Relaxed structures: P21/m HfSe3(001) on R-3c Ga2O3(01-12)

4 cells of HfSe3(001) on 3 of Ga2O3(01-12), with [010] along [20-2-1]; the film is strained by +3.5% and −4.0% in the plane and +1.0% along its normal. The learned potential PET-MAD placed the film on the substrate, for up to three pairs of terminations. DFT then relaxed up to 6 Å on each side of the interface, with the rest of the substrate held and the rest of the film rigid, and the same atoms of each slab alone.

The interface (60 Ga, 24 Hf, 90 O and 72 Se atoms), relaxed in r2SCAN+rVV10:
246
Lattice="4.9855 5.3197 0 -9.971 5.3197 0 0 0 57.6" pbc="T T F"
O -4.252 3.525 6.538
O 0.734 3.525 6.538
O -8.208 6.185 6.537
O -3.223 6.185 6.537
O 1.763 6.185 6.537
O -4.252 8.844 6.538
Ga -2.666 2.64 6.963
Ga 2.32 2.64 6.963
Ga -9.793 5.299 6.962
Ga -4.808 5.299 6.962
Ga 0.178 5.299 6.962
Ga -2.666 7.96 6.963
O -0.957 1.434 7.527
O -6.517 4.095 7.526
O -1.532 4.095 7.526
O 3.454 4.095 7.526
O -5.942 6.754 7.527
O -0.957 6.754 7.527
Ga -5.028 2.933 8.338
Ga -0.043 2.933 8.338
Ga -7.432 5.594 8.338
Ga -2.447 5.594 8.338
Ga 2.539 5.594 8.338
Ga -5.028 8.253 8.338
O -3.272 2.186 8.77
O 1.713 2.186 8.77
O -4.201 4.846 8.769
O 0.785 4.846 8.769
O -3.272 7.506 8.77
O -4.201 10.166 8.769
O -5.751 3.087 10.123
O -0.766 3.087 10.123
O -6.71 5.749 10.123
O -1.725 5.749 10.123
O 3.261 5.749 10.123
O -5.751 8.406 10.123
Ga -2.495 2.326 10.495
Ga -4.983 4.985 10.493
Ga 0.003 4.985 10.493
Ga -7.48 7.646 10.495
Ga -2.495 7.646 10.495
Ga -4.983 10.305 10.493
O 0.98 1.133 11.251
O -3.473 3.793 11.251
O 1.513 3.793 11.251
O -4.005 6.453 11.251
O 0.98 6.453 11.251
O -3.473 9.113 11.251
Ga 0 2.605 12.016
Ga -7.478 5.265 12.016
Ga -2.493 5.265 12.016
Ga 2.493 5.265 12.016
Ga -4.986 7.925 12.016
Ga 0 7.925 12.016
O -1.736 1.842 12.353
O -5.742 4.502 12.353
O -0.756 4.502 12.353
O -6.722 7.162 12.353
O -1.736 7.162 12.353
O -5.742 9.822 12.353
O -4.229 2.76 13.781
O 0.756 2.76 13.781
O -8.235 5.42 13.781
O -3.249 5.42 13.781
O 1.736 5.42 13.781
O -4.229 8.08 13.781
Ga -2.493 1.997 14.118
Ga -4.986 4.657 14.118
Ga 0 4.657 14.118
Ga -7.478 7.317 14.118
Ga -2.493 7.317 14.118
Ga -4.986 9.977 14.118
O -0.98 0.809 14.882
O -6.498 3.469 14.882
O -1.513 3.469 14.882
O -5.966 6.129 14.882
O -0.98 6.129 14.882
O -6.498 8.789 14.882
Ga 0 2.281 15.647
Ga -7.478 4.941 15.647
Ga -2.493 4.941 15.647
Ga 2.493 4.941 15.647
Ga -4.985 7.601 15.647
Ga 0 7.601 15.647
O -4.229 4.178 15.984
O 0.756 4.178 15.984
O -8.235 6.838 15.984
O -3.249 6.838 15.984
O 1.736 6.838 15.984
O -4.229 9.498 15.984
O -0.756 2.437 17.412
O -6.722 5.097 17.412
O -1.736 5.097 17.412
O 3.249 5.097 17.412
O -5.742 7.756 17.412
O -0.756 7.756 17.412
Ga -2.493 1.674 17.749
Ga -4.986 4.333 17.749
Ga 0 4.333 17.749
Ga -7.478 6.993 17.749
Ga -2.493 6.993 17.749
Ga -4.986 9.653 17.749
O -3.474 3.142 18.489
O 1.512 3.141 18.49
O -8.99 5.802 18.489
O -4.005 5.802 18.49
O 0.981 5.802 18.487
O -3.474 8.462 18.488
Ga 0.001 1.947 19.257
Ga -7.477 4.607 19.251
Ga -2.493 4.606 19.254
Ga 2.492 4.608 19.251
Ga -4.987 7.267 19.253
Ga 0.001 7.266 19.255
O -1.73 1.192 19.633
O -5.749 3.852 19.632
O -0.764 3.85 19.632
O -6.716 6.511 19.635
O -1.728 6.51 19.631
O -5.749 9.172 19.629
O 0.763 2.074 20.985
O -8.252 4.737 20.974
O -3.263 4.737 20.977
O 1.717 4.739 20.97
O -4.208 7.404 20.972
O 0.769 7.397 20.979
Ga -2.463 1.356 21.407
Ga -5.014 4 21.409
Ga -0.031 3.999 21.409
Ga -7.458 6.67 21.409
Ga -2.457 6.663 21.405
Ga -5.015 9.331 21.404
O -1.522 2.831 22.229
O -5.953 5.488 22.228
O -0.968 5.486 22.229
O 4.02 5.483 22.226
O -1.525 8.148 22.218
O -6.504 8.15 22.215
Ga 0.135 1.652 22.828
Ga -7.624 4.305 22.78
Ga -2.637 4.31 22.796
Ga 2.352 4.319 22.773
Ga -4.839 6.976 22.776
Ga 0.149 6.963 22.809
O -4.245 3.43 23.181
O 0.756 3.435 23.18
O -8.22 6.089 23.18
O -3.238 6.098 23.178
O 1.762 6.097 23.179
O -4.234 8.748 23.202
Se -0.582 1.48 25.718
Se -2.624 3.944 25.833
Se -0.171 6.584 25.786
Se -6.411 7.907 25.833
Se 1.856 4.227 25.932
Se -4.4 5.501 25.924
Se -1.899 8.193 25.857
Se -8.851 5.194 26.012
Hf 1.472 2.064 27.494
Hf -4.746 3.369 27.486
Hf 3.964 4.707 27.516
Hf -2.273 6.05 27.488
Se -0.397 4.051 28.439
Se 2.105 6.714 28.435
Se -6.62 5.38 28.451
Se -4.135 8.032 28.451
Se 0.223 0.741 29.485
Se 2.725 3.372 29.488
Se -3.505 4.707 29.474
Se -1.014 7.372 29.468
Hf -1.639 2.717 30.426
Hf 0.854 5.377 30.426
Hf -5.378 6.707 30.426
Hf -2.885 9.367 30.426
Se -3.756 2.179 32.069
Se 0.482 3.266 32.066
Se -5.75 4.596 32.066
Se -1.264 4.839 32.069
Se 2.974 5.926 32.066
Se -7.496 6.169 32.069
Se -3.258 7.255 32.066
Se -5.003 8.829 32.069
Se 0.241 0.851 35.352
Se -1.502 2.425 35.36
Se 2.734 3.511 35.352
Se -3.498 4.841 35.352
Se 0.991 5.085 35.36
Se -5.241 6.415 35.36
Se -1.005 7.501 35.352
Se -2.748 9.075 35.36
Hf 0.616 2.967 37
Hf -5.616 4.297 37
Hf 3.108 5.627 37
Hf -3.124 6.957 37
Se -3.741 2.304 37.955
Se -1.248 4.963 37.955
Se -7.48 6.293 37.955
Se -4.987 8.953 37.955
Se -0.628 1.633 38.979
Se 1.865 4.293 38.979
Se -4.367 5.623 38.979
Se -1.874 8.283 38.979
Hf -2.494 3.631 39.934
Hf -8.726 4.961 39.934
Hf -0.002 6.291 39.934
Hf -6.234 7.621 39.934
Se 1.619 1.762 41.578
Se -4.612 3.092 41.578
Se -0.374 4.179 41.574
Se 4.112 4.422 41.578
Se -6.606 5.509 41.574
Se -2.12 5.752 41.578
Se 2.118 6.839 41.574
Se -4.114 8.169 41.574
Se -0.615 1.765 44.861
Se -2.358 3.339 44.869
Se 1.878 4.425 44.861
Se -8.59 4.669 44.869
Se -4.354 5.755 44.861
Se 0.135 5.999 44.869
Se -6.097 7.329 44.869
Se -1.861 8.415 44.861
Hf -0.24 3.88 46.509
Hf -6.472 5.21 46.509
Hf 2.252 6.54 46.509
Hf -3.98 7.87 46.509
Se 1.635 1.888 47.466
Se -4.597 3.218 47.466
Se 4.128 4.548 47.466
Se -2.104 5.878 47.466
Se -1.484 2.549 48.488
Se 1.009 5.209 48.488
Se -5.223 6.539 48.488
Se -2.73 9.199 48.488
Hf 0.385 0.56 49.45
Hf 2.877 3.22 49.45
Hf -3.355 4.55 49.45
Hf -0.862 7.21 49.45
Se -3.736 2.414 51.079
Se 0.77 2.696 51.083
Se -5.461 4.026 51.083
Se -1.243 5.074 51.079
Se 3.263 5.356 51.083
Se -7.475 6.404 51.079
Se -2.969 6.686 51.083
Se -4.982 9.064 51.079

The strained slab of P21/m HfSe3(001) alone (24 Hf and 72 Se atoms), relaxed in r2SCAN+rVV10:
96
Lattice="4.9855 5.3197 0 -9.971 5.3197 0 0 0 38.4" pbc="T T F"
Se -0.631 1.528 6.59
Se -2.643 3.91 6.591
Se 1.862 4.188 6.59
Se -8.875 5.24 6.591
Se -4.37 5.518 6.59
Se -0.151 6.57 6.591
Se -6.383 7.9 6.591
Se -1.877 8.178 6.59
Hf 1.479 2.054 8.229
Hf -4.753 3.384 8.229
Hf 3.972 4.714 8.229
Hf -2.26 6.044 8.229
Se -0.391 4.049 9.181
Se -6.622 5.379 9.181
Se 2.102 6.709 9.181
Se -4.13 8.039 9.181
Se 0.233 0.724 10.211
Se 2.726 3.384 10.211
Se -3.506 4.714 10.211
Se -1.014 7.374 10.212
Hf -1.637 2.717 11.162
Hf 0.856 5.377 11.162
Hf -5.376 6.707 11.162
Hf -2.883 9.367 11.162
Se -3.755 2.179 12.806
Se 0.483 3.265 12.802
Se -5.749 4.595 12.802
Se -1.262 4.839 12.806
Se 2.976 5.925 12.802
Se -7.494 6.168 12.806
Se -3.256 7.255 12.802
Se -5.001 8.828 12.806
Se 0.243 0.851 16.089
Se -1.5 2.425 16.097
Se 2.736 3.511 16.089
Se -3.496 4.841 16.089
Se 0.993 5.085 16.097
Se -5.239 6.415 16.097
Se -1.004 7.501 16.089
Se -2.747 9.075 16.097
Hf 0.617 2.967 17.736
Hf -5.615 4.296 17.736
Hf 3.11 5.626 17.736
Hf -3.122 6.956 17.736
Se -3.739 2.303 18.691
Se -1.247 4.963 18.691
Se -7.479 6.293 18.691
Se -4.986 8.953 18.691
Se -0.626 1.633 19.715
Se 1.867 4.293 19.715
Se -4.365 5.623 19.715
Se -1.872 8.283 19.715
Hf -2.493 3.631 20.671
Hf -8.725 4.961 20.671
Hf 0 6.29 20.671
Hf -6.232 7.62 20.671
Se 1.621 1.762 22.314
Se -4.611 3.092 22.314
Se -0.373 4.179 22.31
Se 4.114 4.422 22.314
Se -6.605 5.509 22.31
Se -2.118 5.752 22.314
Se 2.12 6.839 22.31
Se -4.112 8.169 22.31
Se -0.613 1.765 25.597
Se -2.356 3.338 25.605
Se 1.879 4.424 25.597
Se -8.588 4.668 25.605
Se -4.352 5.754 25.597
Se 0.137 5.998 25.605
Se -6.095 7.328 25.605
Se -1.86 8.414 25.597
Hf -0.239 3.88 27.245
Hf -6.471 5.21 27.245
Hf 2.254 6.54 27.245
Hf -3.978 7.87 27.245
Se 1.636 1.887 28.202
Se -4.595 3.217 28.202
Se 4.129 4.547 28.202
Se -2.103 5.877 28.202
Se -1.482 2.549 29.225
Se 1.011 5.209 29.225
Se -5.221 6.539 29.225
Se -2.728 9.199 29.225
Hf 0.386 0.56 30.186
Hf 2.879 3.22 30.186
Hf -3.353 4.55 30.186
Hf -0.86 7.209 30.186
Se -3.734 2.414 31.815
Se 0.772 2.696 31.819
Se -5.46 4.026 31.819
Se -1.242 5.074 31.815
Se 3.265 5.356 31.819
Se -7.473 6.404 31.815
Se -2.967 6.686 31.819
Se -4.981 9.064 31.815
